Relaxed structures: amorphous Si52Al29Y19 oxynitride with 20% N

A learned potential made each cell by melting and quenching, and DFT then relaxed it at 0 K.

A cell of the glass, with its volume free (Al11N12O49Si20Y7), relaxed in r2SCAN+rVV10:
99
Lattice="10.63 0 0 0 10.63 0 0 0 10.63" pbc="T T T"
Y 2.692 5.827 0.143
O 4.587 7.527 0.147
Al 0.336 0.875 0.333
O 9.19 4.786 0.32
N 3.432 3.364 0.6
Y 7.913 2.259 0.656
O 1.095 7.433 0.721
O 10.354 9.811 0.67
O 1.987 0.896 0.782
O 7.009 6.41 0.761
O 6.205 3.319 1.106
Y 3.725 9.97 1.127
Si 8.42 5.836 1.331
Si 5.535 6.778 1.27
O 10.043 1.899 1.513
O 4.63 5.444 1.482
Si 4.793 3.784 1.649
O 9.34 7.104 1.711
Al 2.604 2.185 1.777
O 5.781 10.056 1.862
Al 0.347 7.203 2.283
O 5.545 7.609 2.636
O 3.563 0.961 2.689
O 8.046 5.003 2.696
O 3.063 8.73 2.748
O 1.439 2.882 2.813
O 1.476 5.979 2.791
N 7.816 0.983 2.894
Y 9.31 9.848 2.983
Si 10.591 2.349 3.062
N 4.447 3.33 3.228
Si 6.482 10.499 3.199
O 0.563 8.699 3.276
O 10.509 0.907 3.874
Si 4.348 1.751 3.863
O 3.915 6.087 4.008
Si 2.109 8.998 3.981
N 9.801 3.422 4.092
Si 8.358 4.204 4.069
Si 5.114 7.252 4.148
Si 2.257 6.129 4.203
O 7.352 9.398 4.193
O 9.268 7.37 4.314
N 5.732 0.911 4.363
Si 7.34 1.631 4.463
O 7.097 3.263 4.519
O 6.461 6.454 4.64
O 2.09 10.285 4.919
N 1.928 7.592 5.026
Si 7.975 6.786 5.138
O 3.471 2.066 5.247
O 1.973 4.861 5.174
O 4.582 8.294 5.224
Y 4.159 4.194 5.299
O 8.487 5.226 5.403
Al 0.011 7.998 5.365
O 9.87 9.651 5.513
Al 10.083 0.906 5.644
N 8.186 1.058 5.857
Al 8.071 9.716 5.975
Al 2.376 0.944 6.129
Y 0.006 4.48 6.113
O 7.809 7.8 6.402
Al 3.441 7.723 6.5
N 0.727 1.828 6.649
O 3.929 5.988 6.769
N 10.398 6.917 6.848
O 5.624 4.131 7.027
N 3.273 0.28 7.522
O 1.921 8.395 7.46
O 6.155 0.15 7.84
Y 6.877 2.421 7.776
O 8.48 9.549 7.813
Si 4.944 5.342 7.898
Al 8.894 7.609 7.914
O 4.233 8.273 8.022
Si 0.882 7.275 8.056
Si 0.615 2.448 8.304
N 10.28 3.889 8.265
Si 4.61 0.618 8.453
Al 2.971 9.448 8.542
O 5.944 6.347 8.582
O 2.149 2.878 8.832
O 8.647 6.106 8.767
N 4.895 2.189 8.934
Si 7.339 10.123 8.861
O 1.676 6.229 8.957
O 3.995 4.726 9.121
O 10.448 8.146 9.109
Si 9.059 4.625 9.228
Al 5.44 7.89 9.2
O 7.841 3.527 9.286
O 0.002 1.385 9.366
Si 3.624 3.121 9.508
O 6.878 8.771 9.575
O 7.742 0.767 9.735
O 4.408 10.155 9.672
O 1.997 9.308 9.999
Si 0.588 8.699 10.459

A cell of the glass, with its volume free (Al11N12O47Si19Y7), relaxed in r2SCAN+rVV10:
96
Lattice="10.5301 0 0 0 10.5301 0 0 0 10.5301" pbc="T T T"
Si 2.301 8.811 0.359
Al 7.048 9.582 0.427
O 7.055 2.198 0.493
O 5.998 5.866 0.723
Al 1.199 5.761 0.767
O 3.86 8.627 0.839
O 3.011 5.716 1.154
O 8.415 10.524 1.244
O 9.512 2.392 1.332
Y 9.747 8.536 1.333
Si 4.645 10.011 1.393
Si 8.184 1.543 1.565
O 1.386 9.314 1.617
O 1.195 1.482 1.919
O 10.399 6.47 1.864
O 4.208 3.539 2.006
Y 6.451 4.188 1.957
O 1.364 4.348 2.023
O 6.105 9.413 1.953
O 8.471 4.733 2.338
N 3.691 0.406 2.381
Al 0.318 2.942 2.378
Si 3.003 4.626 2.448
Al 1.91 0.083 2.7
O 8.213 7.461 2.725
Si 9.125 6.077 2.901
O 7.396 1.713 2.986
Al 3.868 2.093 3.049
O 9.757 9.548 3.201
Al 6.836 8.482 3.317
O 5.624 7.38 3.648
O 2.63 3.255 3.733
O 3.449 5.723 3.72
O 0.061 3.275 4.13
N 6.118 4.407 4.229
O 1.35 10.444 4.384
Si 7.624 0.952 4.464
O 4.78 1.945 4.476
O 9.409 5.853 4.481
Al 5.266 5.981 4.507
Si 10.212 10.25 4.529
N 7.123 9.835 4.614
O 9.258 1.063 4.701
Al 2.285 6.543 4.844
O 0.993 7.671 4.788
Si 1.499 3.536 4.882
Si 5.617 3.122 5.179
O 1.588 5.037 5.428
N 7.032 2.164 5.599
Y 8.811 3.903 5.667
O 3.196 7.939 5.709
O 10.207 9.464 5.947
O 1.669 2.364 5.966
Al 1.549 9.045 5.962
Y 9.82 7.191 6.177
N 5.433 6.6 6.274
Si 6.954 9.443 6.271
O 4.877 3.659 6.557
Si 4.463 7.875 6.736
O 5.308 9.371 6.672
O 8.031 5.601 6.769
O 2.218 10.455 7
O 7.686 0.145 7.053
N 7.713 8.173 7.147
Si 7.434 1.744 7.223
Si 6.856 6.609 7.219
Si 1.988 1.512 7.292
O 1.185 7.982 7.418
O 8.649 2.665 7.571
O 10.366 4.537 7.587
O 3.559 1.857 7.841
Si 4.03 3.476 7.929
O 2.568 4.274 7.888
O 6.184 1.83 8.348
O 3.993 7.976 8.302
Si 1.108 3.825 8.51
Y 4.037 10.22 8.506
N 1.037 2.118 8.554
O 9.893 6.867 8.614
O 6.294 6.421 8.727
Al 8.446 9.059 8.811
Si 0.564 8.028 8.913
Si 9.784 5.264 9.029
O 4.666 4.042 9.268
N 10.197 9.401 9.374
O 7.659 0.098 9.484
Si 6.495 1.209 9.813
O 8.412 5.118 9.81
N 0.618 4.698 9.891
Y 4.294 6.114 9.869
O 2.349 10.137 9.909
Y 0.423 0.849 10.245
Al 7.287 6.411 10.188
N 1.54 7.451 10.226
N 7.857 8.123 10.343
N 5.352 0.119 10.444

A cell of the glass, with its volume free (Al11N12O49Si20Y7), relaxed in r2SCAN+rVV10:
99
Lattice="10.4787 0 0 0 10.4787 0 0 0 10.4787" pbc="T T T"
N 5.393 8.445 0.451
O 1.102 0.648 0.575
Si 2.601 1.233 0.647
O 9.702 7.498 0.574
O 7.779 2.018 0.725
O 5.453 2.797 0.735
N 1.945 5.307 0.678
Y 9.903 2.014 0.824
Si 8.631 6.36 0.892
Si 5.693 6.646 0.852
O 3.5 10.414 0.921
Si 4.805 9.633 1.52
Si 6.416 1.846 1.585
O 1.464 8.716 1.629
N 2.854 2.51 1.652
N 7.212 6.902 1.729
O 5.91 0.312 1.824
O 9.134 5.1 1.783
Al 1.914 4.009 1.903
O 4.597 6.195 2.058
Y 2.387 6.905 2.29
O 0.374 3.457 2.501
N 4.011 8.844 2.767
O 8.348 9.188 2.756
Al 2.293 9.604 2.862
O 9.681 1.001 3.03
O 6.773 2.396 3.09
Si 9.934 4.718 3.133
Si 7.576 7.769 3.2
O 2.995 4.322 3.345
O 0.541 5.967 3.39
Al 3.027 2.406 3.579
Al 4.434 5.339 3.607
O 2.574 0.616 3.665
Si 8.957 10.22 3.814
O 8.719 6.943 4.074
O 1.591 8.286 4.076
Si 4.765 8.337 4.169
Al 9.187 2.225 4.3
O 5.774 4.474 4.3
N 6.415 8.238 4.344
Si 5.974 2.853 4.43
N 9.066 4.015 4.366
Al 10.44 7.401 4.389
O 4.573 2.016 4.482
N 3.946 6.865 4.579
O 8.037 0.734 4.769
O 9.851 9.306 4.88
O 4.05 9.361 5.333
Al 3.179 0.574 5.416
O 2.252 2.232 5.376
Al 2.481 8.389 5.614
O 10.177 1.631 5.717
O 6.945 2.78 5.756
Y 7.715 5.133 5.811
O 0.4 6.743 6.022
O 1.761 9.984 6.086
O 3.376 4.856 6.153
Si 4.146 6.264 6.197
Si 0.975 2.452 6.351
Al 10.463 10.105 6.449
Al 7.588 1.247 6.474
O 5.729 6.331 6.559
O 0.753 3.966 6.72
Y 6.628 8.388 6.736
O 6.066 0.409 6.815
Al 1.855 5.312 6.967
O 8.483 7.112 7.017
N 2.857 7.232 7.015
O 8.775 10.394 7.131
O 3.715 0.973 7.238
Si 10.062 7.212 7.393
O 1.117 1.399 7.675
O 8.428 4.386 7.753
O 0.058 8.724 7.76
Si 5.252 1.235 7.996
N 4.858 8.44 8.247
Si 2.478 0.776 8.304
O 7.651 1.622 8.359
O 5.26 2.802 8.378
Si 3.224 8.181 8.411
O 2.516 4.96 8.622
N 0.184 6.055 8.59
Si 8.307 0.162 8.725
O 2.416 9.686 8.732
Si 9.468 4.825 8.925
O 7.285 9.337 8.932
O 5.286 0.347 9.382
Si 5.69 9.217 9.45
O 2.882 1.735 9.559
Y 6.999 3.623 9.611
Si 1.652 5.902 9.629
O 2.317 7.447 9.625
O 9.963 3.533 9.741
O 9.423 0.168 9.842
O 8.354 5.561 9.945
Y 3.953 3.98 10.101
N 5.58 5.461 10.158
Y 0.463 9.048 10.245

A cell of the glass, with its volume free (Al11N13O49Si20Y8), relaxed in r2SCAN+rVV10:
101
Lattice="10.9513 0 0 0 10.9513 0 0 0 10.9513" pbc="T T T"
O 6.634 7.958 0.154
Si 2.804 5.648 0.449
O 10.164 6.426 0.446
O 4.064 6.786 0.423
O 9.564 1.887 0.642
O 1.296 2.655 0.556
O 8.367 4.344 0.666
Si 8.163 2.75 0.849
N 7.611 10.538 0.796
O 10.945 9.063 0.942
O 3.44 9.24 1.004
N 1.797 6.844 1.247
N 3.665 1.511 1.281
O 3.17 4.329 1.288
Si 7.098 9.022 1.338
Si 2.595 2.787 1.482
Al 0.094 7.408 1.602
Si 3.249 7.735 1.553
Y 9.613 10.682 1.746
O 8.469 8.442 2.043
O 7.525 2.521 2.3
O 5.864 9.1 2.369
Y 4.008 10.679 2.838
O 2.138 2.732 3.046
O 3.78 7.387 3.044
O 10.557 7.175 3.291
Al 8.786 7.607 3.528
O 1.825 9.247 3.475
Si 7.394 1.549 3.583
O 10.939 4.192 3.614
N 8.705 0.521 3.737
O 5.816 1.024 3.701
Si 1.468 3.774 4.043
Al 10.2 5.61 4.221
Y 5.58 7.87 4.213
N 8.436 5.979 4.251
O 2.428 5.047 4.355
Y 2.127 7.285 4.569
O 7.809 8.589 4.586
O 4.608 9.65 4.722
N 2.586 0.429 4.826
Si 1.482 10.132 4.798
O 10.841 10.482 4.877
O 7.192 2.522 4.988
Si 9.438 0.314 5.292
Al 5.588 1.714 5.356
O 1.456 2.882 5.471
O 0.169 6.072 5.66
Si 2.707 1.745 5.791
Si 7.903 5.949 5.847
N 4.131 2.602 5.875
Y 4.003 4.816 5.911
O 6.24 6.039 5.86
O 4.007 7.173 5.861
O 1.711 8.97 6.005
N 9.733 1.785 6.116
Si 7.867 8.834 6.209
Al 8.337 2.934 6.364
Al 4.991 9.962 6.368
O 5.909 0.466 6.543
O 6.208 8.647 6.547
N 8.486 10.372 6.465
O 8.39 4.634 6.611
N 8.441 7.327 6.837
Al 0.268 2.414 6.861
Si 0.423 5.481 7.156
Al 5.356 6.99 7.192
O 1.835 1.428 7.293
O 2.062 5.547 7.27
O 10.945 3.989 7.426
Al 7.432 0.566 7.513
Al 2.425 8.99 7.598
O 7.349 2.349 7.699
O 3.986 9.756 7.757
N 4.524 5.448 7.983
O 10.717 6.518 8.245
Si 9.166 7.196 8.379
O 1.212 10.018 8.479
Si 3.025 6.023 8.569
Si 1.544 0.634 8.764
O 5.948 7.516 8.828
N 2.675 7.683 8.85
Y 5.921 3.743 9.029
O 9.545 8.588 9.058
O 7.248 10.85 9.069
O 0.264 1.531 9.166
N 8.32 6.173 9.498
O 4.411 2.512 9.691
O 2.767 0.518 9.797
O 2.439 5.222 9.883
Y 0.506 8.296 9.882
Y 4.476 8.872 9.926
O 10.276 4.148 9.993
Si 6.743 6.674 10.031
Si 6.866 0.428 10.517
Al 10.864 2.622 10.528
O 6.065 5.303 10.455
O 5.211 0.109 10.554
Si 3.994 1.281 10.614
Si 9.324 5.269 10.626
O 7.109 2.093 10.683

A cell of the glass, with its volume free (Al11N12O49Si20Y7), relaxed in r2SCAN+rVV10:
99
Lattice="10.5504 0 0 0 10.5504 0 0 0 10.5504" pbc="T T T"
O 1.478 9.273 0.032
O 6.992 7.549 0.072
Si 0.075 8.43 0.062
Al 3.338 9.303 0.215
O 10.078 4.05 0.418
N 10.485 6.818 0.55
O 8.388 2.068 0.618
O 4.803 2.903 0.605
Al 1.215 0.438 0.728
Si 3.491 1.972 1.018
Si 6.286 8.776 0.964
O 9.791 9.465 1.027
O 6.589 4.793 1.056
O 2.226 2.958 1.308
O 4.07 6.378 1.259
O 7.373 9.924 1.324
Si 5.628 3.666 1.778
N 3.288 8.913 2.078
O 4.035 1.213 2.349
N 8.477 6.228 2.305
Si 10.152 6.569 2.267
Y 8.653 3.873 2.438
Si 4.213 7.551 2.362
N 5.906 7.964 2.414
Al 8.775 9.589 2.443
N 1.327 0.436 2.561
Al 1.325 3.758 2.558
O 0.274 5.144 2.595
O 6.663 2.795 2.678
O 4.724 4.451 2.829
O 10.534 2.702 3.082
Si 7.322 7.13 3.14
Al 3.138 10.441 3.143
O 9.043 0.608 3.18
N 0.201 7.805 3.323
Si 0.073 1.102 3.442
O 2.412 4.266 3.839
N 3.623 6.86 3.8
N 8.186 8.476 3.833
Si 3.794 5.138 3.942
Y 6.675 1.022 3.972
Al 1.95 7.843 4.038
O 6.44 6.325 4.226
O 4.798 10.389 4.413
O 8.353 4.118 4.615
Si 9.622 7.875 4.647
O 2.3 9.559 4.73
N 0.208 0.802 5.176
Y 5.263 8.093 5.186
O 9.365 6.434 5.32
O 4.304 4.693 5.421
O 2.873 1.397 5.47
O 1.578 6.957 5.48
Si 9.451 4.83 5.604
Si 1.738 0.238 5.707
N 7.836 0.174 5.798
O 0.286 4.118 5.773
O 5.774 2.061 5.852
Y 6.462 4.964 5.869
O 10.016 8.935 5.918
Al 4.507 0.764 5.989
Y 2.303 3.649 6.01
Si 9.469 0.046 6.056
O 6.244 6.913 6.764
O 3.759 7.784 6.794
O 5.441 9.912 6.83
Si 2.31 7.032 6.904
O 8.544 4.789 6.986
Si 7.003 10.346 7.223
O 2.512 5.456 7.374
O 1.801 10.529 7.361
O 9.779 0.112 7.656
O 4.21 1.53 7.746
Al 5.828 2.247 7.674
Al 0.293 9.165 7.772
O 1.353 7.834 7.905
O 6.542 3.789 8.066
O 1.951 2.915 8.213
O 6.956 1.071 8.285
O 7.391 9.198 8.3
Si 8.11 4.184 8.403
Y 5.427 8.037 8.376
Al 2.638 1.328 8.576
Al 1.807 4.595 8.74
O 9.071 2.928 8.788
O 0.214 5.252 8.819
O 9.888 8.754 9.218
N 8.217 5.411 9.606
O 5.377 5.942 9.588
O 3.508 7.739 9.7
Y 8.501 0.001 9.761
O 2.837 5.05 10.022
Si 9.902 5.527 10.114
O 0.081 1.336 10.223
Si 3.834 6.24 10.24
Si 9.61 2.608 10.305
N 2.92 0.78 10.391
Si 6.822 5.918 10.439
O 5.176 9.404 10.532

A cell of the glass, with its volume free (Al11N12O49Si20Y7), relaxed in r2SCAN+rVV10:
99
Lattice="10.7736 0 0 0 10.7736 0 0 0 10.7736" pbc="T T T"
Al 5.243 4.607 0.04
N 7.446 8.403 -0.001
Y 1.42 0.31 0.2
O 2.299 7.038 0.218
Si 5.965 7.563 0.183
O 10.083 8.759 0.182
O 6.34 6.015 0.295
Si 7.075 2.169 0.571
O 9.963 3.751 0.946
O 1.759 3.265 0.98
O 6.422 3.574 0.969
Si 8.84 8.115 1.032
N 3.633 10.564 1.121
O 4.012 5.155 1.344
O 8.973 6.522 1.258
Al 8.934 10.655 1.289
O 4.875 7.872 1.378
Al 3.251 6.828 1.586
O 10.539 0.608 1.655
N 8.068 1.54 1.815
Al 9.888 2.248 1.94
Si 2.85 4.094 1.887
Al 4.217 9.323 2.251
N 8.845 9.148 2.379
O 3.641 2.985 2.745
O 2.057 5.307 2.668
O 2.964 8.167 2.835
O 6.892 7.298 3.339
Al 7.569 2.091 3.55
O 10.411 2.43 3.594
Y 9.011 6.833 3.551
O 8.149 3.722 3.72
O 10.296 5.006 3.747
O 5.288 9.57 3.661
O 5.824 1.765 3.771
N 0.634 7.262 3.795
Si 4.701 2.996 3.989
Si 1.049 5.658 3.963
O 5.401 4.421 4.171
Si 1.942 8.213 4.187
Si 9.649 3.638 4.349
Si 6.155 8.294 4.339
Y 9.863 9.957 4.303
O 1.484 9.763 4.494
Al 6.425 0.189 4.893
N 8.159 0.947 4.878
O 1.583 4.883 5.232
O 3.869 2.549 5.293
O 9.281 8.131 5.318
O 7.015 9.331 5.288
Al 5.879 5.535 5.415
O 2.89 7.585 5.351
O 5.693 7.272 5.525
O 7.696 5.552 5.924
O 10.703 0.419 6.044
N 9.608 3.45 6.056
Al 9.372 1.528 6.202
Al 1.487 10.394 6.246
O 5.466 0.658 6.303
Si 4.08 1.545 6.53
O 2.832 0.604 6.718
Y 7.859 7.848 6.769
Si 8.354 4.329 6.864
O 5.116 5.028 6.886
Si 2.674 7.739 7.006
O 7.074 3.263 7.121
O 1.483 8.861 7.053
Y 1.059 4.665 7.27
O 4.077 8.593 7.394
Si 5.68 3.904 7.825
O 8.857 1.332 7.906
N 4.684 2.455 7.942
N 2.374 6.346 7.877
O 2.097 3.011 8.06
O 8.859 5.005 8.245
N 6.728 9.446 8.218
Y 6.585 1.032 8.258
O 9.162 8.811 8.518
Si 5.081 9.013 8.54
Si 3.341 2.825 9.005
O 0.123 7.127 9.149
O 4.638 10.446 9.223
O 6.228 4.373 9.264
Si 10.611 8.654 9.379
O 0.825 9.905 9.361
Si 9.301 1.459 9.489
Si 7.915 9.41 9.453
Al 1.657 6.384 9.557
O 5.101 7.803 9.611
O 0.79 4.757 9.758
O 3.186 1.525 10.03
N 0.03 2.007 9.979
O 8.059 2.552 10.022
O 3.813 4.012 9.958
N 8.517 0.071 10.181
Y 8.285 4.964 10.431
Si 4.36 0.5 10.618
O 5.863 1.249 10.674
Si 0.48 3.493 10.684
